Relaxed structures: P-4m2 AlGaAs2(100) [zincblende (110)] on Cc Cu2SnS3(010)

2 cells of AlGaAs2(100) on 1 of Cu2SnS3(010), with [01-1] along [100]; the film is strained by −4.3% and −4.7% in the plane and +3.0% along its normal. The learned potential PET-MAD placed the film on the substrate, for up to three pairs of terminations. DFT then relaxed up to 6 Å on each side of the interface, with the rest of the substrate held and the rest of the film rigid, and the same atoms of each slab alone.

The strained slab of P-4m2 AlGaAs2(100) [zincblende (110)] alone (12 Al, 24 As and 12 Ga atoms), relaxed in r2SCAN+rVV10:
48
Lattice="6.6126 0 0 2.2248 6.2501 0 0 0 38.4" pbc="T T F"
As 6.686 2.395 7.584
As 4.492 5.52 7.584
Al 0.174 0.132 8.287
Al 4.593 3.257 8.287
Ga 7.524 2.994 9.83
Ga 5.33 6.119 9.83
As 3.194 2.266 9.964
As 7.612 5.391 9.964
As 6.515 2.28 11.965
Al 4.246 3.018 12.02
As 4.321 5.405 11.965
Al 8.665 6.143 12.02
As 3.193 2.265 14.055
Ga 7.545 3.01 14.057
As 7.612 5.39 14.055
Ga 5.351 6.135 14.057
As 6.478 2.274 16.114
Al 4.224 3.02 16.114
As 4.285 5.399 16.114
Al 8.643 6.145 16.114
As 3.193 2.265 18.172
Ga 7.545 3.01 18.173
As 7.612 5.39 18.172
Ga 5.351 6.135 18.173
As 6.478 2.274 20.23
Al 4.224 3.02 20.23
As 4.285 5.399 20.23
Al 8.643 6.145 20.23
As 3.193 2.265 22.288
Ga 7.545 3.01 22.289
As 7.612 5.39 22.288
Ga 5.351 6.135 22.289
As 6.478 2.274 24.346
Al 4.224 3.02 24.346
As 4.285 5.399 24.346
Al 8.643 6.145 24.346
As 3.214 2.304 26.436
Ga 7.554 3.04 26.368
As 7.633 5.429 26.436
Ga 5.36 6.165 26.368
As 6.478 2.279 28.406
As 4.285 5.404 28.406
Al 4.211 3.018 28.581
Al 8.63 6.143 28.581
Ga 3.476 0.154 30.054
Ga 1.282 3.279 30.054
As 3.347 2.398 30.801
As 7.766 5.523 30.801

The interface (12 Al, 24 As, 16 Cu, 12 Ga, 24 S and 8 Sn atoms), relaxed in r2SCAN+rVV10:
96
Lattice="6.6126 0 0 2.2248 6.2501 0 0 0 60.48" pbc="T T F"
S 4.476 5.657 7.212
S 6.773 2.388 7.268
Cu 0.351 0.284 7.944
Sn 4.722 3.401 7.889
Cu 7.722 3.141 9.214
S 7.672 5.451 9.182
Cu 5.477 6.211 9.207
S 3.245 2.287 9.412
S 6.593 2.453 11.135
Sn 2.301 6.194 11.093
Cu 4.387 3.19 11.19
S 4.591 5.476 11.2
Cu 3.283 0.071 13.096
S 3.483 2.352 13.134
Sn 1.195 3.088 13.23
S 7.705 5.59 13.195
S 4.395 5.463 14.898
Cu 0.053 0.058 15.042
Cu 4.472 3.183 15.013
S 6.589 2.338 15.157
Sn 5.614 6.213 16.824
S 3.286 2.465 16.86
S 7.902 5.477 16.921
Cu 7.702 3.196 16.959
Cu 6.589 0.071 18.829
S 6.789 2.352 18.867
S 4.399 5.59 18.928
Sn 4.502 3.088 18.963
S 7.702 5.463 20.631
Cu 1.166 3.183 20.746
Cu 3.36 0.058 20.775
S 3.283 2.338 20.889
S 6.592 2.465 22.592
Sn 2.308 6.213 22.557
Cu 4.396 3.196 22.691
S 4.595 5.477 22.654
Cu 3.3 0.069 24.556
S 3.5 2.344 24.6
Sn 1.216 3.078 24.674
S 7.707 5.578 24.666
S 4.405 5.459 26.354
Cu 0.07 0.066 26.509
Cu 4.465 3.183 26.493
S 6.579 2.34 26.579
S 3.314 2.448 28.343
Cu 1.145 3.156 28.337
S 7.812 5.444 28.338
Sn 5.478 6.237 28.343
As 6.624 2.354 30.241
Ga 6.411 0.005 30.376
Ga 4.343 2.947 30.381
As 4.254 5.354 30.447
As 3.178 2.277 32.415
Al 7.504 2.98 32.386
As 7.616 5.374 32.409
Al 5.37 6.15 32.47
As 6.51 2.272 34.483
Ga 4.242 3 34.48
As 4.301 5.387 34.497
Ga 8.649 6.138 34.478
As 3.185 2.266 36.546
Al 7.543 3.013 36.546
As 7.604 5.391 36.546
Al 5.35 6.138 36.546
As 6.512 2.258 38.603
Ga 4.251 3.003 38.605
As 4.318 5.383 38.603
Ga 8.67 6.128 38.605
As 3.185 2.266 40.662
Al 7.543 3.013 40.662
As 7.604 5.391 40.662
Al 5.35 6.138 40.662
As 6.512 2.258 42.719
Ga 4.251 3.003 42.721
As 4.318 5.383 42.719
Ga 8.67 6.128 42.721
As 3.185 2.266 44.778
Al 7.543 3.013 44.778
As 7.604 5.391 44.778
Al 5.35 6.138 44.778
As 6.512 2.258 46.835
Ga 4.251 3.003 46.837
As 4.318 5.383 46.835
Ga 8.67 6.128 46.837
As 3.211 2.269 48.914
Al 7.561 3.012 48.868
As 7.629 5.394 48.914
Al 5.367 6.137 48.868
As 6.507 2.268 50.915
As 4.313 5.394 50.915
Ga 4.225 2.998 51.054
Ga 8.644 6.123 51.054
Al 3.495 0.132 52.59
Al 1.301 3.257 52.59
As 3.388 2.393 53.296
As 7.807 5.518 53.296

The strained slab of P-4m2 AlGaAs2(100) [zincblende (110)] alone (12 Al, 24 As and 12 Ga atoms), relaxed in r2SCAN+rVV10:
48
Lattice="6.6126 0 0 2.2248 6.2501 0 0 0 38.4" pbc="T T F"
As 6.666 2.381 7.588
As 4.473 5.506 7.588
Ga 0.171 0.129 8.326
Ga 4.589 3.255 8.326
Al 7.53 2.998 9.813
Al 5.336 6.123 9.813
As 3.188 2.261 9.985
As 7.606 5.386 9.985
As 6.533 2.29 11.953
Ga 4.261 3.026 12.028
As 4.339 5.416 11.953
Ga 8.68 6.151 12.028
As 3.182 2.271 14.051
Al 7.541 3.017 14.051
As 7.601 5.396 14.051
Al 5.347 6.142 14.051
As 6.51 2.262 16.108
Ga 4.249 3.007 16.11
As 4.316 5.388 16.108
Ga 8.668 6.132 16.11
As 3.182 2.271 18.167
Al 7.541 3.017 18.167
As 7.601 5.396 18.167
Al 5.347 6.142 18.167
As 6.51 2.262 20.225
Ga 4.249 3.007 20.226
As 4.316 5.388 20.225
Ga 8.668 6.132 20.226
As 3.182 2.271 22.283
Al 7.541 3.017 22.283
As 7.601 5.396 22.283
Al 5.347 6.142 22.283
As 6.51 2.262 24.341
Ga 4.249 3.007 24.342
As 4.316 5.388 24.341
Ga 8.668 6.132 24.342
As 3.208 2.274 26.42
Al 7.558 3.017 26.373
As 7.627 5.399 26.42
Al 5.365 6.142 26.373
As 6.504 2.273 28.42
As 4.31 5.398 28.42
Ga 4.223 3.002 28.559
Ga 8.641 6.127 28.559
Al 3.492 0.137 30.095
Al 1.298 3.262 30.095
As 3.386 2.398 30.802
As 7.804 5.523 30.802

The interface (12 Al, 24 As, 16 Cu, 12 Ga, 24 S and 8 Sn atoms), relaxed in r2SCAN+rVV10:
96
Lattice="6.6126 0 0 2.2248 6.2501 0 0 0 61.44" pbc="T T F"
S 7.853 5.85 6.576
Cu 5.997 5.852 7.562
Sn 6.596 0.063 8.656
S 6.681 2.545 8.809
S 4.474 5.455 8.975
Cu 4.704 3.302 9.464
Cu 5.567 6.237 10.829
S 3.438 2.267 10.916
Sn 1.182 3.097 10.935
S 7.761 5.602 10.872
S 4.395 5.463 12.617
Cu 4.472 3.183 12.731
Cu 0.053 0.058 12.761
S 6.589 2.338 12.875
Sn 5.614 6.213 14.543
S 3.286 2.465 14.578
S 7.902 5.477 14.639
Cu 7.702 3.196 14.677
Cu 6.589 0.071 16.547
S 6.789 2.352 16.585
S 4.399 5.59 16.647
Sn 4.502 3.088 16.682
S 7.702 5.463 18.35
Cu 3.36 0.058 18.493
Cu 1.166 3.183 18.464
S 3.283 2.338 18.608
S 6.592 2.465 20.311
Sn 2.308 6.213 20.276
Cu 4.396 3.196 20.41
S 4.595 5.477 20.372
Cu 3.283 0.071 22.28
S 3.483 2.352 22.318
Sn 1.195 3.088 22.415
S 7.705 5.59 22.379
S 4.395 5.463 24.082
Cu 0.053 0.058 24.226
Cu 4.472 3.183 24.197
S 6.58 2.333 24.329
Sn 5.585 6.202 26.032
S 3.314 2.457 26.057
Cu 1.133 3.152 26.109
S 7.872 5.433 26.075
Cu 0.264 0.297 27.514
S 6.779 2.438 28.038
S 4.424 5.619 28.142
Sn 4.458 3.132 28.194
Cu 1.122 2.518 30.026
S 3.275 2.134 30.051
As 4.382 5.456 31.673
As 6.429 2.293 31.913
Al 4.171 3.093 31.986
Al 2.281 6.238 32.37
Ga 5.187 6.071 33.911
As 3.109 2.218 33.991
Ga 7.449 2.936 34.024
As 7.47 5.328 34.059
As 4.204 5.354 36.05
As 6.384 2.219 36.087
Al 4.12 2.967 36.069
Al 8.548 6.087 36.1
As 3.084 2.217 38.139
Ga 7.435 2.962 38.141
As 7.502 5.342 38.139
Ga 5.241 6.087 38.141
As 6.369 2.225 40.198
Al 4.115 2.971 40.198
As 4.175 5.35 40.198
Al 8.534 6.096 40.198
As 3.084 2.217 42.255
Ga 7.435 2.962 42.257
As 7.502 5.342 42.255
Ga 5.241 6.087 42.257
As 6.369 2.225 44.314
Al 4.115 2.971 44.314
As 4.175 5.35 44.314
Al 8.534 6.096 44.314
As 3.084 2.217 46.371
Ga 7.435 2.962 46.373
As 7.502 5.342 46.371
Ga 5.241 6.087 46.373
As 6.369 2.225 48.43
Al 4.115 2.971 48.43
As 4.175 5.35 48.43
Al 8.534 6.096 48.43
As 3.105 2.255 50.52
Ga 7.445 2.991 50.452
As 7.523 5.38 50.52
Ga 5.251 6.116 50.452
As 6.369 2.231 52.49
As 4.175 5.356 52.49
Al 4.101 2.969 52.666
Al 8.52 6.094 52.666
Ga 3.366 0.105 54.138
Ga 1.173 3.23 54.138
As 3.238 2.35 54.885
As 7.657 5.474 54.885
